Relaxed surfaces of In4GeSb2Te (I-42m)

Miller indices refer to the conventional cell with roughly a = 6.6 Å, c = 13.1 Å. A slab's termination, or an adsorbate's site, needn't be the most stable one. Unless it was free, the lattice is the bulk crystal's, which may come from another functional.

A (110) slab (3 Ge, 12 In, 6 Sb and 3 Te atoms), relaxed in r2SCAN+rVV10 with the first 8 atoms held:
24
Lattice="7.8953 0 0 -2.6395 7.441 0 0 0 25.925" pbc="T T F"
Ge 0 0 11.725
In -0.091 2.611 11.725
Te 2.628 3.721 11.725
In 2.765 6.654 11.725
In -1.348 6.529 13.805
Sb 3.948 0 14.003
Sb -1.32 3.721 14.003
In 3.919 2.809 14.2
Ge 2.907 3.524 6.699
Te -2.576 7.396 7.128
In 0.565 2.765 7.662
In 2.839 5.984 7.662
In 3.86 2.85 9.126
Sb 3.918 0.03 9.453
Sb 6.537 3.738 9.453
In -1.381 6.552 9.616
Ge 2.565 3.765 16.231
Te 7.876 0.014 16.262
In 0.069 2.96 16.373
In 2.49 6.386 16.373
In 4.167 2.633 17.923
In -0.845 6.174 18.089
Sb -1.223 3.525 18.851
Sb 1.525 7.415 18.851

A (102) slab (5 Ge, 20 In, 10 Sb and 5 Te atoms), relaxed in r2SCAN+rVV10:
40
Lattice="6.4418 0 0 0 18.2301 0 0 0 23.6973" pbc="T T F"
Ge 3.426 11.444 6.81
Sb 3.323 16.015 6.942
Sb 3.424 6.845 6.993
Te 3.159 2.23 7.274
In 2.137 9.309 7.648
In 2.092 13.568 7.697
In 1.911 4.708 7.893
In 1.727 18.028 7.981
In 4.524 11.471 9.253
In 4.764 16.028 9.385
Te 6.334 9.118 9.533
Sb 6.321 13.672 9.46
In 4.52 6.825 9.627
In 4.807 2.133 9.664
Sb 6.245 4.563 9.679
Ge 6.229 18.181 9.675
In 1.315 0.074 11.816
In 1.641 4.661 11.838
Ge 3.111 6.839 11.849
Sb 3.128 11.419 11.757
Te 3.088 15.954 11.849
Sb 3.128 2.258 11.94
In 1.641 9.016 11.86
In 1.315 13.604 11.882
Sb 6.245 9.114 14.019
In 4.807 11.545 14.033
Ge 6.229 13.727 14.022
In 4.52 6.852 14.07
Sb 6.321 0.006 14.237
Te 6.334 4.56 14.164
In 4.764 15.879 14.312
In 4.524 2.206 14.444
In 1.727 13.88 15.716
In 1.911 8.969 15.804
In 2.092 0.109 16
In 2.137 4.368 16.049
Te 3.159 11.448 16.423
Sb 3.424 6.833 16.705
Sb 3.323 15.893 16.755
Ge 3.426 2.234 16.887

A (101) slab (6 Ge, 24 In, 12 Sb and 6 Te atoms), relaxed in r2SCAN+rVV10 with the first 26 atoms held:
48
Lattice="7.8953 0 0 -2.6395 11.7627 0 0 0 31.6289" pbc="T T F"
Sb 1.32 2.938 11.492
Sb 3.948 8.819 11.492
In 0.091 5.404 12.074
In 2.719 11.285 12.074
Te 5.267 4.702 12.933
Te 0 10.583 12.933
In 1.348 1.314 13.792
In 3.976 7.196 13.792
Sb 6.587 0.585 14.374
Sb 1.32 6.466 14.374
In 5.131 2.846 15.205
In -0.137 8.728 15.205
Ge 2.639 2.348 15.814
Ge 5.267 8.23 15.814
In 1.348 4.536 16.424
In 3.976 10.418 16.424
Sb 6.587 4.112 17.255
Sb 1.32 9.994 17.255
In 2.73 0.697 17.837
In 5.358 6.578 17.837
Te 2.639 5.876 18.696
Te -2.628 11.758 18.696
In 6.616 2.488 19.555
In 1.348 8.37 19.555
Sb 3.959 1.759 20.137
Sb -1.308 7.64 20.137
Te 2.75 9.426 7.164
Sb -1.417 10.954 8.223
Sb 3.708 5.116 8.268
In 1.337 11.352 8.545
In 6.127 6.161 8.876
In 2.635 7.6 9.244
In -0.02 1.172 9.725
Ge 5.286 1.252 10.061
Ge 0.16 7.227 10.172
In 3.965 3.465 10.599
In -1.329 9.393 10.595
In 2.61 4.116 21.047
In 5.225 9.939 21.012
Ge -0.01 3.823 21.459
Ge 2.723 9.381 21.594
In 0.993 11.31 21.884
In 6.427 5.885 22.391
In 0.476 1.644 22.688
In 2.32 7.31 23.143
Sb 3.917 5.036 23.371
Sb -1.337 10.88 23.4
Te -0.118 7.281 24.406

A (211) slab (4 Ge, 16 In, 8 Sb and 4 Te atoms), relaxed in r2SCAN+rVV10 with the first 12 atoms held:
32
Lattice="7.8953 0 0 0.0116 12.0552 0 0 0 25.0451" pbc="T T F"
Sb 1.32 2.584 10.684
In 6.558 3.354 11.212
Te 0.012 10.334 11.387
In 5.188 11.362 11.807
Sb 6.587 6.029 12.09
In 3.931 6.948 12.252
Ge 5.267 1.724 12.793
In 2.776 2.452 13.091
Sb 3.959 9.474 13.496
In 1.303 10.243 14.023
Te 2.639 5.168 14.199
In 7.816 6.196 14.618
Ge 7.733 11.222 7.048
Sb 6.963 8.612 7.578
In 5.723 0.538 8.101
Te 5.483 3.422 8.484
In 4.441 8.578 8.761
In 0.991 0.067 9.309
Sb 3.69 11.202 9.398
In 3.031 4.442 9.473
Ge 2.663 6.989 9.908
In 0.045 7.686 10.104
Sb 1.362 0.879 15.002
In 6.611 1.9 15.06
Ge 7.652 8.702 15.503
In 5.131 9.419 16.086
Sb 7.009 4.287 16.552
In 4.306 4.996 16.617
In 3.312 2.114 16.744
Te 5.373 0.094 17.085
In 1.663 8.154 17.1
Sb 4.109 7.51 18.07
